Relaxed structures from a DFT study of Al vacancy in Al2La (Fd-3m)

They can include metastable forms and reference structures, such as a clean host or a free molecule. Learned potentials proposed many of the starting structures, and made any amorphous part.

A periodic cell (Al63La32), relaxed in r2SCAN:
95
Lattice="8.1341 8.1341 8.1341 -8.1341 8.1341 8.1341 8.1341 -8.1341 8.1341" pbc="T T T"
Al 3.081 1.075 3.08
La 0.017 0.017 4.059
Al 3.056 -1.019 5.08
Al 5.085 1.02 5.084
Al -1.019 3.058 5.08
La 6.05 6.05 6.049
La 6.108 -2.038 6.107
La 2.028 2.03 6.086
La -2.038 6.109 6.107
Al 5.087 -5.08 7.11
Al 3.055 -3.05 7.112
Al 7.124 1.013 7.123
Al 5.084 3.034 7.133
Al -3.05 3.055 7.112
Al -5.081 5.088 7.109
Al 3.034 5.085 7.134
Al 1.014 7.124 7.123
La 8.151 -4.074 8.15
La 4.065 -0.001 8.138
La -0.002 4.065 8.138
La 8.14 4.08 8.139
La 4.081 8.14 8.139
Al 7.118 -1.03 9.147
Al -3.059 5.094 9.15
Al 5.083 5.084 9.148
Al -1.031 7.118 9.147
Al 7.088 7.087 9.093
Al 5.093 -3.059 9.15
Al 1.017 1.017 9.15
Al 9.151 1.017 9.15
Al 3.044 3.045 9.154
Al 1.017 9.151 9.15
La 6.107 10.151 10.15
La 2.036 -2.031 10.162
La 10.163 -2.046 10.162
La -2.032 2.036 10.162
La 6.102 2.029 10.169
La 2.029 6.103 10.169
La 10.151 6.105 10.151
Al 9.21 -5.051 11.215
Al 7.115 -3.053 11.191
Al 5.084 -1.021 11.188
Al 3.051 1.02 11.197
Al 11.179 1.021 11.178
Al 1.019 3.051 11.197
Al 9.153 3.064 11.184
Al -1.022 5.085 11.188
Al 7.11 5.087 11.187
Al -3.054 7.115 11.19
Al 5.087 7.111 11.187
Al 3.064 9.154 11.184
Al 1.02 11.179 11.178
La 0.006 0.006 12.214
La 8.132 0.005 12.199
La 4.059 4.06 12.205
La 12.193 4.073 12.193
La 0.005 8.133 12.199
La 4.073 12.194 12.192
La 12.253 -4.015 12.252
Al 9.153 -3.048 13.218
Al 3.054 -1.023 13.22
Al 11.168 -0.999 13.218
Al 5.075 1.017 13.227
Al 13.218 1.016 13.217
Al -1.024 3.054 13.22
Al 7.112 3.055 13.217
Al 1.016 5.076 13.226
Al 9.15 5.093 13.209
Al 3.055 7.113 13.217
Al 5.093 9.151 13.208
Al -1 11.168 13.217
Al 1.015 13.218 13.216
La 2.017 2.018 14.238
La 10.163 2.036 14.236
La 6.108 6.108 14.229
La 2.036 10.163 14.236
Al 15.222 0.96 15.22
Al 5.08 3.058 15.248
Al 3.057 5.081 15.248
Al 9.148 7.118 15.237
Al 7.117 9.148 15.237
Al 0.959 15.22 15.22
Al 7.103 1.014 15.251
Al 1.014 7.104 15.251
La 4.06 0.018 16.285
La 8.139 4.066 16.266
La 4.066 8.14 16.266
Al 3.081 3.083 17.342
Al 11.199 3.051 17.287
Al 5.085 5.086 17.287
Al 7.124 7.124 17.281
Al 3.05 11.198 17.287
La 6.088 2.029 18.295
Al 7.135 5.085 19.301
Al 5.085 7.135 19.301
